Relaxed structures from a DFT study of SiH4 adsorbed on β-Si3N4(0001) with 6.0 NH2 and 6.0 NH per nm²

They can include metastable forms and reference structures, such as a clean host or a free molecule. Learned potentials proposed many of the starting structures, and made any amorphous part.

A slab (H49N69Si46), relaxed in r2SCAN+rVV10 with the first 60 atoms held:
164
Lattice="13.1581 0 0 -6.5791 11.3953 0 0 0 26" pbc="T T F"
H 10.907 0.976 5
H 6.859 1.361 5
H 1.971 1.461 5
H 4.328 4.775 5
H 0.28 5.159 5
H 8.55 5.26 5
H -2.251 8.573 5
H 6.859 8.957 5
H 1.971 9.058 5
H 4.546 1.866 5.36
H -0.657 2.727 5.36
H 9.268 3.005 5.359
H -2.033 5.664 5.36
H 5.922 6.525 5.36
H 2.689 6.803 5.359
H 4.546 9.463 5.36
H -0.657 10.323 5.36
H -3.89 10.602 5.359
N 8.772 0 6.197
Si 10.487 0.212 6.197
Si 7.731 1.379 6.197
Si 1.52 2.207 6.197
N -0.203 2.392 6.197
N 4.609 2.426 6.197
N 8.752 2.779 6.197
N 2.193 3.798 6.197
Si 3.908 4.011 6.197
Si 1.152 5.177 6.197
Si 8.099 6.006 6.197
N -1.97 6.225 6.197
N 6.376 6.191 6.197
N 2.173 6.577 6.197
N -4.386 7.597 6.197
Si -2.672 7.809 6.197
Si 7.731 8.975 6.197
Si 1.52 9.804 6.197
N -0.203 9.989 6.197
N 4.609 10.023 6.197
N -4.406 10.375 6.197
N 4.386 0 7.649
N 10.985 1.02 7.649
N 1.97 1.372 7.649
N 6.782 1.406 7.649
Si 5.059 1.591 7.649
Si -1.152 2.42 7.649
Si 9.251 3.586 7.649
N -2.193 3.799 7.649
N 4.406 4.818 7.649
N 0.203 5.205 7.649
N 8.549 5.171 7.649
Si -1.52 5.389 7.649
Si 5.427 6.218 7.649
Si 2.672 7.384 7.649
N 4.386 7.597 7.649
N -2.173 8.617 7.649
N 1.97 8.969 7.649
N 6.782 9.003 7.649
Si 5.059 9.188 7.649
Si -1.152 10.017 7.649
Si -3.908 11.183 7.649
N 8.771 0 9.131
Si 10.493 0.2 9.102
Si 7.738 1.39 9.102
Si 1.506 2.208 9.102
N -0.218 2.391 9.094
N 4.617 2.412 9.096
N 8.758 2.792 9.093
N 2.193 3.798 9.131
Si 3.914 3.999 9.103
Si 1.159 5.189 9.102
Si 8.084 6.007 9.102
N -1.962 6.212 9.093
N 6.359 6.19 9.095
N 2.181 6.591 9.095
N -4.386 7.597 9.131
Si -2.665 7.798 9.102
Si 7.738 8.988 9.103
Si 1.506 9.805 9.102
N -0.22 9.989 9.096
N 4.618 10.01 9.095
N -4.398 10.39 9.096
N 10.99 1.001 10.556
N 1.951 1.377 10.558
N 6.795 1.421 10.557
Si 5.075 1.587 10.558
Si -1.166 2.408 10.552
Si 9.246 3.603 10.553
N 10.964 3.798 10.64
N 4.411 4.8 10.558
N 0.216 5.22 10.555
N 8.529 5.175 10.556
Si -1.504 5.383 10.552
Si 5.415 6.207 10.557
Si 2.667 7.401 10.557
N 4.386 7.597 10.649
N -2.167 8.598 10.559
N 1.951 8.974 10.557
N 6.797 9.018 10.559
Si 5.076 9.184 10.557
Si -1.163 10.005 10.558
Si -3.912 11.199 10.558
N 4.386 0 10.651
N -0.163 2.428 11.933
N 4.558 2.45 11.94
N 8.759 2.726 11.935
N -2.023 6.241 11.933
N 6.421 6.22 11.939
N 2.174 6.525 11.939
N -0.159 10.017 11.941
N 4.562 10.049 11.939
N -4.402 10.321 11.941
Si 10.477 0.227 12.02
Si 7.728 1.366 12.018
Si 1.53 2.216 12.015
Si 3.896 4.025 12.021
Si 1.143 5.164 12.019
Si 8.115 6.006 12.02
Si -2.681 7.815 12.016
Si 7.725 8.959 12.023
Si 1.537 9.807 12.021
N 8.772 0.001 12.183
N 2.191 3.801 12.182
N -4.385 7.596 12.183
H 4.154 1.818 12.63
H 9.514 2.683 12.618
H -0.503 3.105 12.615
H -2.442 5.607 12.613
H 2.93 6.479 12.621
H 6.082 6.897 12.622
H 4.146 9.416 12.622
H -3.659 10.296 12.637
H -0.501 10.689 12.627
N 10.917 1.13 13.426
N 6.734 1.307 13.427
N 2.058 1.38 13.437
N 4.336 4.926 13.429
N 0.142 5.093 13.426
N 8.675 5.174 13.428
N -2.213 8.68 13.444
N 6.725 8.889 13.43
N 2.096 8.976 13.429
H -1.222 8.86 13.541
H 1.702 0.441 13.552
H 11.897 1.337 13.559
H 6.068 2.053 13.569
H 8.364 4.223 13.559
H 5.315 5.133 13.562
H -0.531 5.835 13.556
H 1.788 8.023 13.563
H 6.056 9.635 13.56
H 10.487 0.808 14.282
H 7.219 1.073 14.282
H 1.93 1.919 14.284
H 3.907 4.601 14.285
H 0.637 4.889 14.283
H 8.603 5.708 14.283
H -2.583 8.258 14.286
H 7.227 8.694 14.285
H 2.036 9.509 14.285
H 4.606 0.073 14.596
H -4.093 10.387 15.213
Si -2.814 10.959 15.695
H -2.082 9.907 16.449
H 3.452 0.669 16.64

A slab (H49N69Si46), relaxed in r2SCAN+rVV10 with the first 60 atoms held:
164
Lattice="13.1581 0 0 -6.5791 11.3953 0 0 0 26" pbc="T T F"
H 10.907 0.976 5
H 6.859 1.361 5
H 1.971 1.461 5
H 4.328 4.775 5
H 0.28 5.159 5
H 8.55 5.26 5
H -2.251 8.573 5
H 6.859 8.957 5
H 1.971 9.058 5
H 4.546 1.866 5.36
H -0.657 2.727 5.36
H 9.268 3.005 5.359
H -2.033 5.664 5.36
H 5.922 6.525 5.36
H 2.689 6.803 5.359
H 4.546 9.463 5.36
H -0.657 10.323 5.36
H -3.89 10.602 5.359
N 8.772 0 6.197
Si 10.487 0.212 6.197
Si 7.731 1.379 6.197
Si 1.52 2.207 6.197
N -0.203 2.392 6.197
N 4.609 2.426 6.197
N 8.752 2.779 6.197
N 2.193 3.798 6.197
Si 3.908 4.011 6.197
Si 1.152 5.177 6.197
Si 8.099 6.006 6.197
N -1.97 6.225 6.197
N 6.376 6.191 6.197
N 2.173 6.577 6.197
N -4.386 7.597 6.197
Si -2.672 7.809 6.197
Si 7.731 8.975 6.197
Si 1.52 9.804 6.197
N -0.203 9.989 6.197
N 4.609 10.023 6.197
N -4.406 10.375 6.197
N 4.386 0 7.649
N 10.985 1.02 7.649
N 1.97 1.372 7.649
N 6.782 1.406 7.649
Si 5.059 1.591 7.649
Si -1.152 2.42 7.649
Si 9.251 3.586 7.649
N -2.193 3.799 7.649
N 4.406 4.818 7.649
N 0.203 5.205 7.649
N 8.549 5.171 7.649
Si -1.52 5.389 7.649
Si 5.427 6.218 7.649
Si 2.672 7.384 7.649
N 4.386 7.597 7.649
N -2.173 8.617 7.649
N 1.97 8.969 7.649
N 6.782 9.003 7.649
Si 5.059 9.188 7.649
Si -1.152 10.017 7.649
Si -3.908 11.183 7.649
N 8.772 0 9.131
Si 10.493 0.201 9.102
Si 7.738 1.391 9.103
Si 1.505 2.208 9.103
N -0.22 2.392 9.096
N 4.617 2.412 9.095
N 8.76 2.792 9.096
N 2.192 3.798 9.131
Si 3.914 3.998 9.102
Si 1.159 5.188 9.102
Si 8.085 6.006 9.102
N -1.962 6.211 9.096
N 6.361 6.189 9.093
N 2.18 6.59 9.093
N -4.386 7.597 9.131
Si -2.665 7.797 9.102
Si 7.739 8.988 9.102
Si 1.505 9.805 9.102
N -0.22 9.989 9.095
N 4.618 10.011 9.094
N -4.399 10.39 9.095
N 4.386 0 10.649
N 10.99 1.002 10.558
N 1.95 1.377 10.559
N 6.796 1.421 10.558
Si 5.075 1.587 10.557
Si -1.164 2.408 10.558
Si 9.246 3.602 10.558
N 4.412 4.8 10.556
N 0.216 5.219 10.559
N 8.53 5.175 10.557
Si -1.504 5.386 10.558
Si 5.415 6.206 10.553
Si 2.67 7.402 10.552
N 4.387 7.597 10.64
N -2.168 8.598 10.558
N 1.95 8.972 10.555
N 6.796 9.018 10.556
Si 5.077 9.182 10.552
Si -1.164 10.005 10.557
Si -3.913 11.2 10.557
N -2.193 3.799 10.651
N -0.158 2.423 11.941
N 4.562 2.451 11.939
N 8.757 2.722 11.94
N -2.016 6.249 11.941
N 6.418 6.223 11.934
N 2.186 6.523 11.933
N -0.159 10.016 11.939
N 4.558 10.041 11.933
N -4.404 10.322 11.939
Si 10.474 0.218 12.015
Si 7.724 1.362 12.021
Si 1.537 2.211 12.023
Si 3.899 4.025 12.02
Si 1.151 5.166 12.016
Si 8.111 6.01 12.018
Si -2.682 7.823 12.021
Si 7.723 8.96 12.02
Si 1.535 9.803 12.019
N 2.194 3.8 12.183
N -4.387 7.597 12.183
N 2.191 11.393 12.182
H 4.145 1.819 12.622
H 9.507 2.688 12.63
H -0.507 3.079 12.637
H -2.427 5.617 12.627
H 2.944 6.477 12.613
H 6.077 6.899 12.618
H 4.142 9.408 12.615
H -3.649 10.278 12.622
H -0.498 10.693 12.621
N 10.933 1.093 13.436
N 6.724 1.293 13.429
N 2.098 1.379 13.43
N 4.339 4.926 13.428
N 0.17 5.138 13.444
N 8.658 5.178 13.428
N -2.242 8.723 13.429
N 6.721 8.89 13.426
N 2.097 8.971 13.426
H -0.481 5.907 13.543
H 1.787 0.426 13.559
H 11.924 1.258 13.552
H 6.055 2.037 13.563
H 8.344 4.229 13.569
H 5.319 5.133 13.56
H 1.791 8.018 13.556
H -1.264 8.932 13.564
H 6.052 9.634 13.56
H 10.53 0.716 14.284
H 7.22 1.082 14.284
H 2.014 1.911 14.285
H 3.913 4.597 14.283
H 0.723 5.03 14.285
H 8.619 5.715 14.282
H -2.675 8.404 14.285
H 7.214 8.677 14.282
H 2.028 9.503 14.283
H 10.807 3.945 14.604
H -0.35 2.651 15.215
Si -1.484 3.473 15.7
H -0.936 4.632 16.454
H 10.878 2.648 16.65

A slab (H49N69Si46), relaxed in r2SCAN+rVV10 with the first 60 atoms held:
164
Lattice="13.1581 0 0 -6.5791 11.3953 0 0 0 26" pbc="T T F"
H 10.907 0.976 5
H 6.859 1.361 5
H 1.971 1.461 5
H 4.328 4.775 5
H 0.28 5.159 5
H 8.55 5.26 5
H -2.251 8.573 5
H 6.859 8.957 5
H 1.971 9.058 5
H 4.546 1.866 5.36
H -0.657 2.727 5.36
H 9.268 3.005 5.359
H -2.033 5.664 5.36
H 5.922 6.525 5.36
H 2.689 6.803 5.359
H 4.546 9.463 5.36
H -0.657 10.323 5.36
H -3.89 10.602 5.359
N 8.772 0 6.197
Si 10.487 0.212 6.197
Si 7.731 1.379 6.197
Si 1.52 2.207 6.197
N -0.203 2.392 6.197
N 4.609 2.426 6.197
N 8.752 2.779 6.197
N 2.193 3.798 6.197
Si 3.908 4.011 6.197
Si 1.152 5.177 6.197
Si 8.099 6.006 6.197
N -1.97 6.225 6.197
N 6.376 6.191 6.197
N 2.173 6.577 6.197
N -4.386 7.597 6.197
Si -2.672 7.809 6.197
Si 7.731 8.975 6.197
Si 1.52 9.804 6.197
N -0.203 9.989 6.197
N 4.609 10.023 6.197
N -4.406 10.375 6.197
N 4.386 0 7.649
N 10.985 1.02 7.649
N 1.97 1.372 7.649
N 6.782 1.406 7.649
Si 5.059 1.591 7.649
Si -1.152 2.42 7.649
Si 9.251 3.586 7.649
N -2.193 3.799 7.649
N 4.406 4.818 7.649
N 0.203 5.205 7.649
N 8.549 5.171 7.649
Si -1.52 5.389 7.649
Si 5.427 6.218 7.649
Si 2.672 7.384 7.649
N 4.386 7.597 7.649
N -2.173 8.617 7.649
N 1.97 8.969 7.649
N 6.782 9.003 7.649
Si 5.059 9.188 7.649
Si -1.152 10.017 7.649
Si -3.908 11.183 7.649
N 8.772 0 9.131
Si 10.493 0.2 9.102
Si 7.738 1.39 9.102
Si 1.506 2.208 9.102
N -0.218 2.391 9.093
N 4.617 2.412 9.097
N 8.758 2.792 9.093
N 2.193 3.798 9.131
Si 3.914 3.998 9.103
Si 1.159 5.189 9.102
Si 8.084 6.007 9.102
N -1.961 6.213 9.094
N 6.359 6.19 9.095
N 2.181 6.591 9.095
N -4.386 7.598 9.131
Si -2.665 7.798 9.102
Si 7.738 8.987 9.102
Si 1.506 9.804 9.103
N -0.22 9.989 9.096
N 4.617 10.009 9.095
N -4.399 10.39 9.096
N 10.992 1.002 10.556
N 1.951 1.376 10.559
N 6.796 1.42 10.558
Si 5.075 1.587 10.559
Si -1.166 2.41 10.552
Si 9.247 3.604 10.552
N -2.193 3.8 10.64
N 4.411 4.799 10.559
N 0.216 5.22 10.556
N 8.53 5.176 10.556
Si -1.503 5.385 10.553
Si 5.415 6.205 10.558
Si 2.667 7.4 10.557
N 4.386 7.596 10.649
N -2.167 8.598 10.557
N 1.951 8.973 10.558
N 6.796 9.017 10.558
Si 5.076 9.183 10.557
Si -1.163 10.005 10.559
Si -3.912 11.198 10.558
N 4.386 0 10.652
N -0.164 2.43 11.933
N 4.561 2.45 11.941
N 8.762 2.725 11.933
N -2.019 6.246 11.935
N 6.421 6.218 11.939
N 2.175 6.523 11.939
N -0.157 10.021 11.941
N 4.564 10.048 11.939
N -4.405 10.323 11.942
Si 10.48 0.227 12.019
Si 7.732 1.365 12.015
Si 1.529 2.213 12.016
Si 3.896 4.024 12.023
Si 1.144 5.163 12.02
Si 8.116 6.007 12.02
Si -2.681 7.818 12.018
Si 7.724 8.959 12.021
Si 1.538 9.807 12.021
N 8.775 0 12.182
N 2.191 3.798 12.184
N -4.386 7.596 12.183
H 4.166 1.82 12.637
H 9.519 2.682 12.615
H -0.502 3.11 12.613
H -2.434 5.613 12.618
H 2.931 6.478 12.622
H 6.081 6.894 12.622
H 4.146 9.416 12.621
H -3.652 10.284 12.627
H -0.503 10.686 12.631
N 10.919 1.13 13.426
N 6.746 1.326 13.437
N 2.043 1.375 13.445
N 4.335 4.927 13.43
N 0.143 5.093 13.428
N 8.678 5.174 13.426
N -2.235 8.709 13.428
N 6.724 8.89 13.429
N 2.098 8.976 13.429
H 1.703 0.427 13.542
H 11.898 1.342 13.556
H 6.109 2.103 13.554
H 8.368 4.222 13.559
H 5.315 5.133 13.56
H -0.526 5.838 13.559
H 1.789 8.024 13.562
H -1.256 8.911 13.57
H 6.054 9.633 13.563
H 10.494 0.803 14.283
H 7.276 1.165 14.284
H 1.86 1.908 14.286
H 3.913 4.59 14.284
H 0.641 4.888 14.283
H 8.616 5.707 14.282
H -2.68 8.406 14.282
H 7.217 8.675 14.285
H 2.033 9.51 14.284
H -2.244 11.174 14.592
H 4.461 2.158 15.198
Si 4.325 0.766 15.687
H 3.058 0.66 16.457
H 5.451 0.489 16.62

A slab (H49N69Si46), relaxed in r2SCAN+rVV10 with the first 60 atoms held:
164
Lattice="13.1581 0 0 -6.5791 11.3953 0 0 0 26" pbc="T T F"
H 10.907 0.976 5
H 6.859 1.361 5
H 1.971 1.461 5
H 4.328 4.775 5
H 0.28 5.159 5
H 8.55 5.26 5
H -2.251 8.573 5
H 6.859 8.957 5
H 1.971 9.058 5
H 4.546 1.866 5.36
H -0.657 2.727 5.36
H 9.268 3.005 5.359
H -2.033 5.664 5.36
H 5.922 6.525 5.36
H 2.689 6.803 5.359
H 4.546 9.463 5.36
H -0.657 10.323 5.36
H -3.89 10.602 5.359
N 8.772 0 6.197
Si 10.487 0.212 6.197
Si 7.731 1.379 6.197
Si 1.52 2.207 6.197
N -0.203 2.392 6.197
N 4.609 2.426 6.197
N 8.752 2.779 6.197
N 2.193 3.798 6.197
Si 3.908 4.011 6.197
Si 1.152 5.177 6.197
Si 8.099 6.006 6.197
N -1.97 6.225 6.197
N 6.376 6.191 6.197
N 2.173 6.577 6.197
N -4.386 7.597 6.197
Si -2.672 7.809 6.197
Si 7.731 8.975 6.197
Si 1.52 9.804 6.197
N -0.203 9.989 6.197
N 4.609 10.023 6.197
N -4.406 10.375 6.197
N 4.386 0 7.649
N 10.985 1.02 7.649
N 1.97 1.372 7.649
N 6.782 1.406 7.649
Si 5.059 1.591 7.649
Si -1.152 2.42 7.649
Si 9.251 3.586 7.649
N -2.193 3.799 7.649
N 4.406 4.818 7.649
N 0.203 5.205 7.649
N 8.549 5.171 7.649
Si -1.52 5.389 7.649
Si 5.427 6.218 7.649
Si 2.672 7.384 7.649
N 4.386 7.597 7.649
N -2.173 8.617 7.649
N 1.97 8.969 7.649
N 6.782 9.003 7.649
Si 5.059 9.188 7.649
Si -1.152 10.017 7.649
Si -3.908 11.183 7.649
N 8.771 0 9.131
Si 10.492 0.199 9.101
Si 7.737 1.39 9.103
Si 1.507 2.208 9.103
N -0.217 2.39 9.091
N 4.618 2.412 9.098
N 8.757 2.792 9.091
N 2.194 3.798 9.131
Si 3.914 3.998 9.103
Si 1.16 5.189 9.101
Si 8.084 6.008 9.101
N -1.961 6.214 9.091
N 6.359 6.19 9.095
N 2.182 6.591 9.095
N -4.386 7.598 9.131
Si -2.665 7.798 9.103
Si 7.738 8.988 9.103
Si 1.505 9.804 9.103
N -0.221 9.988 9.098
N 4.617 10.009 9.095
N -4.398 10.391 9.098
Si -1.168 2.408 10.547
Si 9.249 3.606 10.547
Si -1.502 5.381 10.547
N 10.991 1 10.554
N 1.949 1.378 10.562
N 6.797 1.422 10.562
Si 5.076 1.587 10.56
N -2.193 3.798 10.629
N 4.41 4.8 10.558
N 0.217 5.221 10.554
N 8.528 5.175 10.554
Si 5.415 6.206 10.557
Si 2.667 7.401 10.557
N 4.386 7.597 10.649
N -2.168 8.596 10.562
N 1.951 8.974 10.558
N 6.796 9.016 10.558
Si 5.076 9.183 10.557
Si -1.164 10.004 10.56
Si -3.913 11.2 10.56
N 4.386 0 10.654
N -0.169 2.435 11.927
N 4.562 2.453 11.942
N 8.773 2.727 11.927
N -2.025 6.233 11.927
N 6.42 6.218 11.939
N 2.175 6.525 11.939
N -0.157 10.016 11.942
N 4.563 10.048 11.939
N -4.406 10.322 11.942
Si 10.48 0.227 12.019
Si 7.738 1.372 12.018
Si 1.521 2.217 12.018
Si 3.894 4.026 12.023
Si 1.143 5.165 12.019
Si 8.114 6.005 12.019
Si -2.681 7.806 12.019
Si 7.725 8.957 12.023
Si 1.539 9.808 12.023
N 8.775 0.002 12.182
N 2.19 3.8 12.182
N 8.772 7.594 12.182
H 4.177 1.823 12.643
H 9.528 2.686 12.61
H -0.512 3.109 12.611
H -2.437 5.599 12.611
H 2.93 6.48 12.623
H 6.082 6.895 12.622
H 4.146 9.417 12.623
H -3.67 10.306 12.645
H -0.511 10.663 12.644
N 10.922 1.129 13.426
N 4.335 4.925 13.431
N 0.14 5.096 13.426
N 8.675 5.171 13.426
N 6.726 8.888 13.431
N 2.097 8.977 13.431
N 2.012 1.389 13.455
N 6.776 1.363 13.455
N -2.209 8.644 13.455
H 1.652 0.452 13.577
H 11.901 1.338 13.556
H 6.141 2.141 13.572
H 8.367 4.218 13.555
H 5.314 5.135 13.56
H -0.531 5.839 13.555
H 1.788 8.025 13.562
H -1.218 8.804 13.577
H 6.055 9.632 13.562
H -2.193 11.393 13.613
H 10.497 0.8 14.282
H 7.317 1.209 14.295
H 1.88 1.938 14.295
H 3.913 4.591 14.287
H 0.637 4.894 14.282
H 8.602 5.702 14.282
H -2.618 8.259 14.296
H 7.226 8.686 14.286
H 2.02 9.511 14.286
Si 4.387 0.005 15.074
H 4.488 1.395 15.596
H -1.041 10.619 15.603
H -3.443 10.795 15.605
